Relaxed crystal structures

SrZnAsH (P4/nmm), relaxed in r2SCAN:
{"group": "P4/nmm", "origin": 2, "cell": {"a": 4.106, "c": 8.963}, "sites": [["Sr", "2c", 0.25, 0.25, 0.346], ["Zn", "2a", 0.75, 0.25, 0], ["As", "2c", 0.25, 0.25, 0.8287], ["H", "2b", 0.75, 0.25, 0.5]]}

Sr3IrAsH5 (P-6), relaxed in r2SCAN:
{"group": "P-6", "cell": {"a": 8.325, "c": 5.506}, "sites": [["Sr", "3j", 0.3643, 0.2829, 0], ["Sr", "3k", 0.6271, 0.7076, 0.5], ["Ir", "1c", "1/3", "2/3", 0], ["Ir", "1f", "2/3", "1/3", 0.5], ["As", "2g", 0, 0, 0.2719], ["H", "2h", "1/3", "2/3", 0.302], ["H", "2i", "2/3", "1/3", 0.1975], ["H", "3j", 0.3288, 0.8687, 0], ["H", "3k", 0.6751, 0.1335, 0.5]]}

SrBeBiH (P3m1), relaxed in r2SCAN:
{"group": "P3m1", "cell": {"a": 4.323, "c": 4.999}, "sites": [["Sr", "1a", 0, 0, 0], ["Be", "1c", "2/3", "1/3", 0.383], ["Bi", "1b", "1/3", "2/3", 0.5225], ["H", "1c", "2/3", "1/3", 0.0928]]}

SrBeBiH (P63mc), relaxed in r2SCAN:
{"group": "P6_3mc", "cell": {"a": 4.299, "c": 10.396}, "sites": [["Sr", "2a", 0, 0, 0], ["Be", "2b", "2/3", "1/3", 0.193], ["Bi", "2b", "1/3", "2/3", 0.2561], ["H", "2b", "2/3", "1/3", 0.0553]]}

SrBeBiH (P-3m1), relaxed in r2SCAN:
{"group": "P-3m1", "cell": {"a": 4.325, "c": 10.099}, "sites": [["Sr", "1a", 0, 0, 0], ["Sr", "1b", 0, 0, 0.5], ["Be", "2d", "2/3", "1/3", 0.2059], ["Bi", "2d", "1/3", "2/3", 0.276], ["H", "2d", "2/3", "1/3", 0.0638]]}

SrBeBiH (R-3m), relaxed in r2SCAN:
{"group": "R-3m", "cell": {"a": 4.303, "c": 31.294}, "sites": [["Sr", "3a", 0, 0, 0], ["Sr", "3b", 0, 0, 0.5], ["Be", "6c", 0, 0, 0.3985], ["Bi", "6c", 0, 0, 0.2427], ["H", "6c", 0, 0, 0.353]]}

SrSiBH (P3m1), relaxed in r2SCAN:
{"group": "P3m1", "cell": {"a": 3.724, "c": 4.834}, "sites": [["Sr", "1a", 0, 0, 0], ["B", "1c", "2/3", "1/3", 0.4253], ["Si", "1b", "1/3", "2/3", 0.526], ["H", "1c", "2/3", "1/3", 0.1639]]}
